Relaxed structures: Pnma NiSi(001) on I4/mmm CaO2(001)

2 cells of NiSi(001) on 3 of CaO2(001), with [010] along [100]; the film is strained by −1.7% and −3.9% in the plane and +3.5% along its normal. The learned potential PET-MAD placed the film on the substrate, for up to three pairs of terminations. DFT then relaxed up to 6 Å on each side of the interface, with the rest of the substrate held and the rest of the film rigid, and the same atoms of each slab alone.

The interface (18 Ca, 20 Ni, 36 O and 20 Si atoms), relaxed in r2SCAN+rVV10:
94
Lattice="3.2731 0 0 0 9.8194 0 0 0 48" pbc="T T F"
O 3.271 3.264 7.154
O 3.271 6.537 7.154
O 3.271 9.81 7.154
Ca 1.634 1.629 7.976
Ca 1.634 4.902 7.976
Ca 1.634 8.175 7.976
O 0 3.267 8.663
O 0 6.54 8.663
O 0 9.813 8.663
O 1.622 1.641 10.515
O 1.622 4.914 10.515
O 1.622 8.188 10.515
Ca 3.264 0.001 11.277
Ca 3.264 3.274 11.277
Ca 3.264 6.547 11.277
O 1.637 1.637 12.013
O 1.637 4.91 12.013
O 1.637 8.183 12.013
O 0 0 13.826
O 0 3.273 13.826
O 0 6.546 13.826
Ca 1.637 1.637 14.578
Ca 1.637 4.91 14.578
Ca 1.637 8.183 14.578
O 0 0 15.33
O 0 3.273 15.33
O 0 6.546 15.33
O 1.637 1.637 17.143
O 1.637 4.91 17.143
O 1.637 8.183 17.143
Ca 0 0 17.895
Ca 0 3.273 17.895
Ca 0 6.546 17.895
O 1.637 1.637 18.647
O 1.637 4.91 18.647
O 1.637 8.183 18.647
O 0 0 20.46
O 0 3.273 20.46
O 0 6.546 20.46
Ca 1.598 1.559 21.415
Ca 1.588 4.841 21.399
Ca 1.587 8.11 21.41
O 3.224 3.188 21.917
O 3.21 6.456 21.914
O 3.222 9.705 21.918
O 1.599 1.537 23.74
O 1.578 4.902 23.779
O 1.57 8.073 23.805
Ca 3.199 6.476 24.238
Ca 3.258 3.208 24.267
Ca 3.246 9.756 24.323
O 1.666 3.202 26.041
O 1.736 9.536 26.259
O 1.768 6.789 26.872
Si 1.732 8.368 27.324
Si 1.706 3.016 27.584
Ni 0.079 6.332 28.228
Ni 0.078 1.393 28.331
Ni 0.072 3.796 28.957
Ni 0.093 8.73 28.965
Si 1.713 5.314 29.387
Si 1.721 0.381 29.507
Si 0.091 7.07 30.384
Si 0.085 2.184 30.458
Ni 1.72 3.737 31.096
Ni 1.726 8.618 31.128
Ni 1.725 6.171 31.726
Ni 1.723 1.258 31.763
Si 0.086 4.648 32.387
Si 0.088 9.543 32.399
Si 1.723 2.866 33.303
Si 1.723 7.776 33.303
Ni 0.086 1.343 33.969
Ni 0.086 6.253 33.969
Ni 0.086 3.798 34.617
Ni 0.086 8.707 34.617
Si 1.723 0.412 35.283
Si 1.723 5.321 35.283
Si 0.089 2.19 36.173
Si 0.089 7.1 36.173
Ni 1.725 3.711 36.848
Ni 1.725 8.621 36.848
Ni 1.724 1.269 37.467
Ni 1.724 6.179 37.467
Si 0.088 4.655 38.122
Si 0.088 9.565 38.122
Si 1.723 2.865 39.092
Si 1.723 7.775 39.092
Ni 0.086 1.365 39.646
Ni 0.086 6.275 39.646
Ni 0.086 3.853 40.295
Ni 0.086 8.763 40.295
Si 1.724 0.42 40.849
Si 1.724 5.329 40.849

The strained slab of Pnma NiSi(001) alone (20 Ni and 20 Si atoms), relaxed in r2SCAN+rVV10:
40
Lattice="3.2731 0 0 0 9.8194 0 0 0 26.88" pbc="T T F"
Si 1.685 2.8 6.818
Si 1.685 7.709 6.818
Ni 0.049 1.299 7.429
Ni 0.049 6.209 7.429
Ni 0.048 3.708 8.067
Ni 0.048 8.618 8.067
Si 1.685 0.311 8.62
Si 1.685 5.221 8.62
Si 0.048 2.096 9.584
Si 0.048 7.006 9.584
Ni 1.685 3.631 10.25
Ni 1.685 8.541 10.25
Ni 1.685 1.169 10.891
Ni 1.685 6.078 10.891
Si 0.048 4.555 11.538
Si 0.048 9.464 11.538
Si 1.685 2.775 12.448
Si 1.685 7.685 12.448
Ni 0.048 1.252 13.114
Ni 0.048 6.161 13.114
Ni 0.048 3.706 13.763
Ni 0.048 8.616 13.763
Si 1.685 0.32 14.428
Si 1.685 5.23 14.428
Si 0.051 2.099 15.318
Si 0.051 7.009 15.318
Ni 1.687 3.62 15.993
Ni 1.687 8.53 15.993
Ni 1.686 1.178 16.612
Ni 1.686 6.088 16.612
Si 0.05 4.564 17.267
Si 0.05 9.474 17.267
Si 1.685 2.774 18.237
Si 1.685 7.684 18.237
Ni 0.048 1.274 18.792
Ni 0.048 6.184 18.792
Ni 0.048 3.762 19.441
Ni 0.048 8.672 19.441
Si 1.686 0.328 19.994
Si 1.686 5.238 19.994
